Relaxed structures: Fm-3m Co2FeSi(100) on I4/mcm W2B(001)

2 cells of Co2FeSi(100) on 1 of W2B(001), with [010] along [010]; the film is strained by −0.8% and −0.8% in the plane and +0.9% along its normal. The learned potential PET-MAD placed the film on the substrate, for up to three pairs of terminations. DFT then relaxed up to 6 Å on each side of the interface, with the rest of the substrate held and the rest of the film rigid, and the same atoms of each slab alone.

The interface (10 B, 20 Co, 10 Fe, 10 Si and 20 W atoms), relaxed in r2SCAN+rVV10:
70
Lattice="5.5419 0 0 0 5.5419 0 0 0 38.4" pbc="T T F"
B 0.002 0 6.8
B 2.773 2.767 6.797
W 1.821 0.953 7.518
W 4.589 1.816 7.516
W 0.956 3.723 7.518
W 3.728 4.586 7.515
B 2.773 2.768 8.725
B 0.001 5.54 8.725
W 3.722 0.947 9.875
W 0.951 1.821 9.876
W 4.593 3.721 9.873
W 1.821 4.591 9.876
B 2.772 2.769 11.097
B 0.002 5.541 11.1
W 1.834 0.939 12.26
W 4.603 1.831 12.259
W 0.941 3.707 12.26
W 3.71 4.6 12.259
B 0.002 5.54 13.443
B 2.772 2.769 13.456
W 3.704 0.925 14.645
W 0.931 1.835 14.649
W 4.615 3.7 14.644
W 1.839 4.609 14.648
B 2.771 2.767 15.798
B 0.003 5.538 15.811
W 1.758 1.015 17.018
W 4.527 1.754 17.006
W 1.019 3.784 17.017
W 3.787 4.522 17.005
Fe 2.779 2.76 18.753
Fe 5.54 5.53 18.751
Si 0.006 2.749 19.035
Si 2.775 5.522 19.036
Co 1.402 1.357 20.314
Co 4.17 1.38 20.319
Co 1.376 4.129 20.313
Co 4.151 4.15 20.319
Fe 0.005 2.753 21.72
Si 2.774 2.754 21.693
Si 0.004 5.525 21.693
Fe 2.774 5.524 21.72
Co 1.388 1.369 23.122
Co 4.159 1.366 23.121
Co 1.391 4.14 23.122
Co 4.162 4.136 23.121
Si 0.004 2.752 24.527
Fe 2.775 2.752 24.527
Fe 0.004 5.523 24.527
Si 2.775 5.523 24.527
Co 1.39 1.367 25.936
Co 4.161 1.367 25.936
Co 1.39 4.138 25.936
Co 4.161 4.138 25.936
Fe 0.004 2.752 27.346
Si 2.775 2.752 27.346
Si 0.004 5.523 27.346
Fe 2.775 5.523 27.346
Co 1.39 1.367 28.755
Co 4.161 1.367 28.755
Co 1.39 4.138 28.755
Co 4.161 4.138 28.755
Si 0.004 2.752 30.164
Fe 2.775 2.752 30.164
Fe 0.004 5.523 30.164
Si 2.775 5.523 30.164
Co 1.39 1.367 31.574
Co 4.161 1.367 31.574
Co 1.39 4.138 31.574
Co 4.161 4.138 31.574

The strained slab of Fm-3m Co2FeSi(100) alone (20 Co, 10 Fe and 10 Si atoms), relaxed in r2SCAN+rVV10:
40
Lattice="5.5419 0 0 0 5.5419 0 0 0 25.92" pbc="T T F"
Fe 2.777 2.741 6.554
Fe 0.006 5.512 6.554
Si 0.005 2.741 6.655
Si 2.776 5.512 6.655
Co 1.391 1.356 8.029
Co 4.162 1.355 8.029
Co 1.391 4.126 8.029
Co 4.162 4.127 8.029
Fe 0.006 2.741 9.431
Si 2.777 2.741 9.438
Si 0.006 5.512 9.438
Fe 2.776 5.512 9.431
Co 1.391 1.356 10.849
Co 4.162 1.356 10.849
Co 1.391 4.127 10.849
Co 4.162 4.127 10.849
Si 0.006 2.741 12.255
Fe 2.777 2.741 12.255
Fe 0.006 5.512 12.255
Si 2.777 5.512 12.255
Co 1.391 1.356 13.665
Co 4.162 1.356 13.665
Co 1.391 4.127 13.665
Co 4.162 4.127 13.665
Fe 0.006 2.741 15.074
Si 2.777 2.741 15.074
Si 0.006 5.512 15.074
Fe 2.777 5.512 15.074
Co 1.391 1.356 16.483
Co 4.162 1.356 16.483
Co 1.391 4.127 16.483
Co 4.162 4.127 16.483
Si 0.006 2.741 17.892
Fe 2.777 2.741 17.892
Fe 0.006 5.512 17.892
Si 2.777 5.512 17.892
Co 1.391 1.356 19.302
Co 4.162 1.356 19.302
Co 1.391 4.127 19.302
Co 4.162 4.127 19.302

The interface (10 B, 20 Co, 10 Fe, 10 Si and 20 W atoms), relaxed in r2SCAN+rVV10:
70
Lattice="5.5419 0 0 0 5.5419 0 0 0 38.4" pbc="T T F"
B 0.002 0 6.811
B 2.773 2.767 6.808
W 1.821 0.953 7.529
W 4.589 1.816 7.528
W 0.956 3.723 7.529
W 3.728 4.586 7.526
B 2.773 2.768 8.737
B 0.001 5.54 8.736
W 3.722 0.947 9.887
W 0.951 1.821 9.888
W 4.593 3.721 9.884
W 1.821 4.591 9.888
B 2.772 2.769 11.108
B 0.002 5.541 11.111
W 1.833 0.938 12.276
W 4.603 1.83 12.278
W 0.941 3.709 12.278
W 3.712 4.6 12.276
B 2.772 2.769 13.468
B 0.001 5.54 13.465
W 3.707 0.933 14.652
W 0.935 1.835 14.657
W 4.609 3.704 14.657
W 1.837 4.606 14.652
B 2.772 2.769 15.784
B 0.001 5.54 15.787
W 1.675 1.095 17.054
W 4.44 1.667 17.052
W 1.105 3.873 17.053
W 3.869 4.442 17.054
Co 2.773 2.77 18.846
Co 0.002 5.54 18.845
Co 2.775 0.001 18.949
Co 0.002 2.769 18.952
Fe 1.382 1.389 20.246
Si 4.152 1.378 20.241
Fe 4.164 4.149 20.245
Si 1.395 4.162 20.238
Co 0.002 2.77 21.683
Co 2.773 2.77 21.672
Co 0.002 5.54 21.672
Co 2.773 5.54 21.683
Si 1.389 1.383 23.064
Fe 4.159 1.384 23.069
Fe 1.387 4.155 23.07
Si 4.157 4.156 23.064
Co 0.002 2.769 24.484
Co 2.773 2.769 24.484
Co 0.002 5.54 24.484
Co 2.773 5.54 24.484
Fe 1.387 1.384 25.894
Si 4.159 1.384 25.894
Si 1.387 4.155 25.894
Fe 4.159 4.155 25.894
Co 0.002 2.769 27.303
Co 2.773 2.769 27.303
Co 0.002 5.54 27.303
Co 2.773 5.54 27.303
Si 1.387 1.384 28.712
Fe 4.159 1.384 28.712
Fe 1.387 4.155 28.712
Si 4.159 4.155 28.712
Co 0.002 2.769 30.121
Co 2.773 2.769 30.121
Co 0.002 5.54 30.121
Co 2.773 5.54 30.121
Fe 1.387 1.384 31.531
Si 4.159 1.384 31.531
Si 1.387 4.155 31.531
Fe 4.159 4.155 31.531

The strained slab of Fm-3m Co2FeSi(100) alone (20 Co, 10 Fe and 10 Si atoms), relaxed in r2SCAN+rVV10:
40
Lattice="5.5419 0 0 0 5.5419 0 0 0 25.92" pbc="T T F"
Co 2.77 2.762 6.759
Co 5.54 2.762 6.759
Co 2.769 5.533 6.759
Co 5.541 5.533 6.759
Fe 1.384 1.377 7.995
Si 4.155 1.376 8.007
Si 1.384 4.147 8.007
Fe 4.155 4.148 7.995
Co 2.77 2.763 9.488
Co 5.539 2.761 9.488
Co 2.768 5.532 9.488
Co 5.541 5.534 9.488
Si 1.384 1.377 10.82
Fe 4.154 1.376 10.835
Fe 1.383 4.147 10.835
Si 4.155 4.148 10.82
Co 2.769 2.762 12.255
Co 5.54 2.762 12.255
Co 2.769 5.533 12.255
Co 5.54 5.533 12.255
Fe 1.383 1.376 13.665
Si 4.154 1.376 13.665
Si 1.383 4.147 13.665
Fe 4.154 4.147 13.665
Co 2.769 2.762 15.074
Co 5.54 2.762 15.074
Co 2.769 5.533 15.074
Co 5.54 5.533 15.074
Si 1.383 1.376 16.483
Fe 4.154 1.376 16.483
Fe 1.383 4.147 16.483
Si 4.154 4.147 16.483
Co 2.769 2.762 17.892
Co 5.54 2.762 17.892
Co 2.769 5.533 17.892
Co 5.54 5.533 17.892
Fe 1.383 1.376 19.302
Si 4.154 1.376 19.302
Si 1.383 4.147 19.302
Fe 4.154 4.147 19.302

The interface (10 B, 20 Co, 10 Fe, 10 Si and 20 W atoms), relaxed in r2SCAN+rVV10:
70
Lattice="5.5419 0 0 0 5.5419 0 0 0 38.4" pbc="T T F"
B 2.771 2.765 6.631
W 1.791 0.972 7.396
W 4.569 1.786 7.395
W 0.974 3.752 7.392
W 3.76 4.561 7.392
B 2.771 2.768 8.525
B 0.001 5.54 8.573
W 3.719 0.955 9.73
W 0.958 1.822 9.73
W 4.584 3.719 9.727
W 1.822 4.582 9.728
B 0.001 5.54 10.94
B 2.772 2.769 10.985
W 1.828 0.943 12.118
W 4.599 1.828 12.118
W 0.943 3.714 12.118
W 3.714 4.599 12.118
B 0.001 0.001 13.302
B 2.771 2.771 13.295
W 3.709 0.927 14.495
W 0.93 1.833 14.499
W 4.614 3.71 14.499
W 1.831 4.612 14.503
B 2.771 2.773 15.585
B 0.003 5.541 15.663
W 1.776 0.935 16.922
W 4.617 1.78 16.907
W 0.93 3.781 16.937
W 3.776 4.62 16.921
B 2.773 2.779 17.292
Fe 5.513 5.532 18.814
Si 5.52 2.72 19.133
Si 2.744 5.515 19.132
Fe 2.777 2.706 19.164
Co 1.35 1.32 20.522
Co 4.158 1.327 20.532
Co 1.34 4.121 20.491
Co 4.144 4.138 20.502
Si 2.748 2.729 21.878
Fe 5.522 2.733 21.907
Fe 2.747 5.495 21.907
Si 5.522 5.495 21.895
Co 1.364 1.345 23.313
Co 4.133 1.343 23.313
Co 1.366 4.114 23.311
Co 4.135 4.112 23.311
Fe 2.75 2.729 24.717
Si 5.521 2.729 24.717
Si 2.75 5.5 24.717
Fe 5.521 5.5 24.717
Co 1.364 1.343 26.127
Co 4.135 1.343 26.127
Co 1.364 4.114 26.127
Co 4.135 4.114 26.127
Si 2.75 2.729 27.536
Fe 5.521 2.729 27.536
Fe 2.75 5.5 27.536
Si 5.521 5.5 27.536
Co 1.364 1.343 28.945
Co 4.135 1.343 28.945
Co 1.364 4.114 28.945
Co 4.135 4.114 28.945
Fe 2.75 2.729 30.355
Si 5.521 2.729 30.355
Si 2.75 5.5 30.355
Fe 5.521 5.5 30.355
Co 1.364 1.343 31.764
Co 4.135 1.343 31.764
Co 1.364 4.114 31.764
Co 4.135 4.114 31.764
